Relaxed surfaces of Li5BO4 (Pbca)

Miller indices refer to the conventional cell with roughly a = 4.9 Å, b = 14.9 Å, c = 8.5 Å. A slab's termination, or an adsorbate's site, needn't be the most stable one. Unless it was free, the lattice is the bulk crystal's, which may come from another functional.

A (001) slab (16 B, 80 Li and 64 O atoms), relaxed in r2SCAN:
160
Lattice="4.882 0 0 0 14.9415 0 0 0 30.2899" pbc="T T F"
Li 2.67 5.527 7.116
Li 4.653 12.998 7.116
Li 1.996 2.695 7.388
Li 0.445 10.166 7.388
Li 2.731 0.063 7.718
O 3.675 1.896 7.678
O 1.34 4.343 7.721
Li 4.591 7.533 7.718
O 3.648 9.367 7.678
O 1.101 11.814 7.721
O 1.462 6.778 7.775
O 0.979 14.249 7.775
Li 4.438 3.658 8.038
Li 2.885 11.128 8.038
O 4.216 5.65 8.247
O 3.107 13.121 8.247
Li 0.327 0.954 8.254
Li 2.114 8.425 8.254
B 0.818 5.589 8.35
B 1.623 13.06 8.35
B 3.269 1.88 9.111
B 4.054 9.351 9.111
O 1.777 1.805 9.161
Li 2.786 6.487 9.239
O 0.664 9.276 9.161
Li 4.537 13.958 9.239
Li 1.924 3.776 9.454
Li 0.516 11.247 9.454
O 3.861 0.686 9.814
O 3.724 3.124 9.819
O 3.462 8.157 9.814
O 3.599 10.595 9.819
O 1.216 5.553 9.866
O 1.225 13.024 9.866
Li 1.973 0.033 10.175
Li 4.341 4.893 10.199
Li 0.468 7.504 10.175
Li 2.982 12.363 10.199
Li 0.357 2.081 10.479
Li 2.084 9.551 10.479
Li 2.811 2.078 11.299
Li 4.512 9.549 11.299
Li 1.901 4.903 11.556
Li 0.54 12.374 11.556
Li 4.44 0.043 11.657
Li 2.883 7.513 11.657
O 3.721 5.566 11.911
O 3.602 13.037 11.911
O 1.468 0.695 11.967
O 1.301 3.117 11.968
O 0.973 8.165 11.967
O 1.14 10.588 11.968
Li 4.39 3.748 12.352
Li 2.933 11.219 12.352
O 4.258 1.79 12.611
Li 0.388 6.49 12.572
O 3.065 9.261 12.611
Li 2.053 13.961 12.572
B 0.854 1.858 12.676
B 1.587 9.329 12.676
B 3.296 5.588 13.356
O 1.819 5.654 13.431
O 0.622 13.124 13.431
B 4.027 13.058 13.356
Li 2.83 0.955 13.472
Li 4.493 8.426 13.472
Li 1.957 3.698 13.661
Li 0.484 11.169 13.661
O 1.293 1.888 14.118
O 3.749 4.326 14.057
O 3.918 6.748 14.069
O 1.148 9.358 14.118
O 3.574 11.797 14.057
O 3.405 14.219 14.069
Li 2.025 7.403 14.392
Li 0.416 14.874 14.392
Li 4.371 2.559 14.481
Li 2.952 10.03 14.481
Li 0.378 5.362 14.746
Li 2.063 12.832 14.746
Li 2.819 5.362 15.544
Li 4.504 12.832 15.544
Li 1.93 2.559 15.809
Li 0.511 10.03 15.809
Li 4.466 7.403 15.898
Li 2.857 14.874 15.898
O 3.734 1.888 16.172
O 1.308 4.326 16.233
O 1.477 6.748 16.221
O 3.589 9.358 16.172
O 1.133 11.797 16.233
O 0.964 14.219 16.221
Li 4.398 3.698 16.629
Li 2.925 11.169 16.629
Li 0.389 0.955 16.818
Li 2.052 8.426 16.818
B 0.855 5.588 16.934
O 4.26 5.654 16.859
B 1.586 13.058 16.934
O 3.063 13.124 16.859
B 3.295 1.858 17.614
B 4.028 9.329 17.614
O 1.817 1.79 17.678
Li 2.828 6.49 17.718
O 0.624 9.261 17.678
Li 4.494 13.961 17.718
Li 1.949 3.748 17.938
Li 0.492 11.219 17.938
O 3.909 0.695 18.323
O 3.742 3.117 18.322
O 3.414 8.165 18.323
O 3.581 10.588 18.322
O 1.28 5.566 18.379
O 1.161 13.037 18.379
Li 1.999 0.043 18.633
Li 0.442 7.513 18.633
Li 4.342 4.903 18.734
Li 2.981 12.374 18.734
Li 0.37 2.078 18.991
Li 2.071 9.549 18.991
Li 2.798 2.081 19.811
Li 4.525 9.551 19.811
Li 4.414 0.033 20.115
Li 1.9 4.893 20.091
Li 2.909 7.504 20.115
Li 0.541 12.363 20.091
O 3.657 5.553 20.424
O 3.666 13.024 20.424
O 1.42 0.686 20.476
O 1.283 3.124 20.471
O 1.021 8.157 20.476
O 1.158 10.595 20.471
Li 4.365 3.776 20.836
Li 2.957 11.247 20.836
O 4.218 1.805 21.129
Li 0.345 6.487 21.051
O 3.105 9.276 21.129
Li 2.096 13.958 21.051
B 0.828 1.88 21.179
B 1.613 9.351 21.179
B 3.259 5.589 21.94
B 4.064 13.06 21.94
Li 2.768 0.954 22.036
O 1.775 5.65 22.043
Li 4.555 8.425 22.036
O 0.666 13.121 22.043
Li 1.997 3.658 22.252
Li 0.444 11.128 22.252
O 3.903 6.778 22.515
O 3.42 14.249 22.515
Li 0.291 0.063 22.571
O 1.234 1.896 22.612
O 3.781 4.343 22.569
Li 2.15 7.533 22.571
O 1.207 9.367 22.612
O 3.542 11.814 22.569
Li 4.437 2.695 22.902
Li 2.886 10.166 22.902
Li 0.229 5.527 23.173
Li 2.212 12.998 23.173

A (010) slab (8 B, 40 Li and 32 O atoms), relaxed in r2SCAN:
80
Lattice="4.882 0 0 0 8.5167 0 0 0 28.8961" pbc="T T F"
Li 0.229 1.511 7.258
Li 2.67 2.747 7.258
O 3.338 1.054 7.675
O 0.897 3.205 7.675
Li 4.576 4.68 7.873
Li 2.135 8.095 7.873
O 0.589 0.35 8.695
O 3.03 3.908 8.695
B 3.982 0.313 8.831
B 1.541 3.945 8.831
O 1.056 5.324 8.951
O 3.497 7.451 8.951
Li 2 1.656 9.171
Li 4.441 2.602 9.171
Li 2.898 5.749 9.469
Li 0.457 7.026 9.469
O 3.589 1.086 10.1
O 1.148 3.172 10.1
Li 0.442 4.897 10.698
Li 2.883 7.878 10.698
Li 0.426 0.612 10.75
Li 2.867 3.646 10.75
O 3.543 5.302 11.313
O 1.102 7.473 11.313
Li 2.924 1.478 11.89
Li 0.483 2.781 11.89
Li 2.024 5.985 12.335
Li 4.465 6.79 12.335
O 1.11 1.099 12.546
O 3.551 3.159 12.546
B 3.99 4.6 12.575
O 0.588 4.653 12.645
O 3.029 8.122 12.645
B 1.549 8.175 12.575
Li 4.471 0.437 13.488
Li 2.03 3.822 13.488
O 3.378 5.321 13.731
O 0.937 7.454 13.731
Li 0.396 5.644 14.385
Li 2.837 7.131 14.385
Li 2.045 1.385 14.511
Li 4.486 2.873 14.511
O 3.945 1.062 15.165
O 1.504 3.196 15.165
Li 2.852 4.695 15.408
Li 0.411 8.08 15.408
B 3.333 0.342 16.321
O 1.853 0.395 16.251
B 0.892 3.916 16.321
O 4.294 3.863 16.251
O 1.331 5.357 16.35
O 3.772 7.418 16.35
Li 0.417 1.726 16.562
Li 2.858 2.532 16.562
Li 4.399 5.736 17.007
Li 1.958 7.039 17.007
O 3.78 1.044 17.584
O 1.339 3.214 17.584
Li 2.015 4.871 18.146
Li 4.456 7.904 18.146
Li 1.999 0.638 18.198
Li 4.44 3.62 18.198
O 3.734 5.345 18.796
O 1.293 7.43 18.796
Li 4.425 1.49 19.427
Li 1.984 2.768 19.427
Li 0.441 5.914 19.725
Li 2.882 6.861 19.725
O 1.385 1.066 19.945
O 3.826 3.192 19.945
B 3.341 4.572 20.065
B 0.9 8.203 20.065
O 1.851 4.608 20.201
O 4.292 8.167 20.201
Li 2.747 0.422 21.023
Li 0.306 3.837 21.023
O 3.985 5.312 21.221
O 1.544 7.463 21.221
Li 2.212 5.769 21.638
Li 4.653 7.006 21.638

A (011) slab (16 B, 80 Li and 64 O atoms), relaxed in r2SCAN:
160
Lattice="4.882 0 0 0 17.1983 0 0 0 28.885" pbc="T T F"
Li 0.36 9.942 7.087
O 3.516 10.665 7.121
Li 2.191 11.941 7.124
Li 3.139 4.027 7.349
Li 2.131 6.928 7.588
O 3.514 5.753 7.662
O 4.61 3.009 7.814
O 1.316 1.236 7.944
B 0.965 2.545 8.143
O 1.066 8.577 8.207
B 3.988 11.469 8.237
O 0.62 11.575 8.202
Li 4.361 0.789 8.295
Li 0.211 4.918 8.307
Li 4.436 7.233 8.285
Li 2.799 9.464 8.312
O 3.375 12.834 8.301
Li 2.041 16.825 8.281
Li 0.236 13.437 8.393
O 1.822 3.365 8.895
O 3.721 16.188 8.896
Li 2.791 5.66 9.429
O 0.971 6.516 9.448
Li 0.403 9.945 9.418
Li 3.701 2.949 9.464
B 1.546 7.891 9.49
O 3.015 7.878 9.478
Li 2.034 11.969 9.55
Li 2.86 14.315 9.456
O 3.587 10.771 9.567
Li 1.904 1.456 9.796
Li 0.376 15.716 9.909
O 3.74 1.13 10.126
O 0.906 13.93 10.123
B 3.309 16.863 10.151
Li 4.426 12.356 10.322
O 1.824 16.821 10.266
Li 4.426 7.54 10.638
O 1.082 8.652 10.708
Li 2.903 9.426 10.728
Li 1.903 3.638 10.816
O 3.782 4.32 10.777
Li 0.399 5.486 10.886
Li 0.349 0.532 11.265
B 1.539 13.295 11.335
O 3.008 13.341 11.256
O 1.098 11.852 11.364
O 3.934 16.245 11.363
Li 4.445 14.463 11.577
Li 0.454 10.09 11.844
O 1.356 2.187 11.946
Li 2.033 15.789 11.928
Li 2.874 0.921 11.958
Li 4.435 2.938 11.97
O 1.857 5.139 12.026
B 3.345 5.053 12.003
Li 2.053 7.13 11.98
Li 2.873 11.482 12.01
O 3.951 6.414 12.057
O 3.538 9.682 12.532
O 1.093 13.994 12.604
Li 0.448 12.176 13.119
O 1.507 0.101 13.188
O 4.309 1.372 13.206
B 0.901 1.461 13.217
Li 2.011 3.542 13.177
O 3.789 4.297 13.236
Li 0.426 5.538 13.321
Li 4.488 7.875 13.281
Li 2.905 13.572 13.27
Li 4.488 16.536 13.253
Li 2.022 9.212 13.578
B 3.985 10.381 13.786
O 3.538 11.83 13.764
O 1.506 7.452 13.89
O 0.58 10.349 13.867
Li 2.858 5.935 14.007
Li 2.858 1.064 14.352
O 1.345 2.217 14.437
Li 0.464 14.222 14.433
O 3.537 14.981 14.448
Li 4.418 2.976 14.452
Li 2.023 16.134 14.533
Li 2.024 11.263 14.878
O 4.302 6.849 15.018
O 3.376 9.746 14.995
O 1.344 5.368 15.121
B 0.897 6.817 15.099
Li 2.859 7.986 15.307
Li 0.394 0.663 15.632
Li 1.977 3.627 15.615
Li 0.394 9.323 15.604
Li 4.456 11.66 15.564
O 1.093 12.901 15.648
Li 2.871 13.656 15.708
B 3.981 15.737 15.668
O 0.573 15.827 15.679
O 3.375 17.097 15.697
Li 4.434 5.022 15.766
O 3.788 3.204 16.281
O 1.344 7.516 16.353
O 0.931 10.784 16.828
Li 2.009 5.716 16.875
Li 2.829 10.068 16.905
B 1.537 12.146 16.882
O 3.025 12.059 16.859
Li 0.447 14.26 16.915
O 3.526 15.011 16.939
Li 2.008 16.277 16.927
Li 2.849 1.409 16.957
Li 4.428 7.108 17.041
Li 0.437 2.735 17.308
O 0.948 0.953 17.522
O 3.784 5.346 17.521
O 1.874 3.857 17.629
B 3.343 3.903 17.55
Li 4.533 16.666 17.62
Li 4.483 11.712 17.999
O 1.1 12.878 18.108
Li 2.979 13.56 18.069
Li 1.979 7.772 18.157
O 3.8 8.547 18.177
Li 0.456 9.658 18.247
O 3.058 0.377 18.619
Li 0.456 4.842 18.563
B 1.573 0.336 18.734
O 3.976 3.269 18.762
O 1.142 16.068 18.759
Li 4.506 1.482 18.976
Li 2.978 15.743 19.089
Li 2.848 5.229 19.335
O 1.295 6.427 19.318
Li 2.022 2.883 19.429
O 1.867 9.32 19.407
B 3.336 9.308 19.395
O 3.911 10.682 19.437
Li 1.181 14.25 19.421
Li 4.479 7.253 19.467
Li 2.091 11.538 19.456
O 1.161 1.01 19.989
O 3.06 13.833 19.99
Li 4.646 3.761 20.492
Li 2.841 0.373 20.604
O 1.507 4.365 20.584
B 0.894 5.729 20.648
Li 2.083 7.734 20.573
Li 0.446 9.966 20.6
Li 4.671 12.28 20.578
Li 0.521 16.409 20.59
O 4.262 5.624 20.683
O 3.816 8.622 20.678
B 3.917 14.654 20.742
O 3.566 15.963 20.941
O 0.272 14.189 21.071
O 1.368 11.445 21.223
Li 2.751 10.271 21.297
Li 1.743 13.172 21.536
Li 2.691 5.257 21.761
O 1.366 6.533 21.764
Li 4.522 7.256 21.798
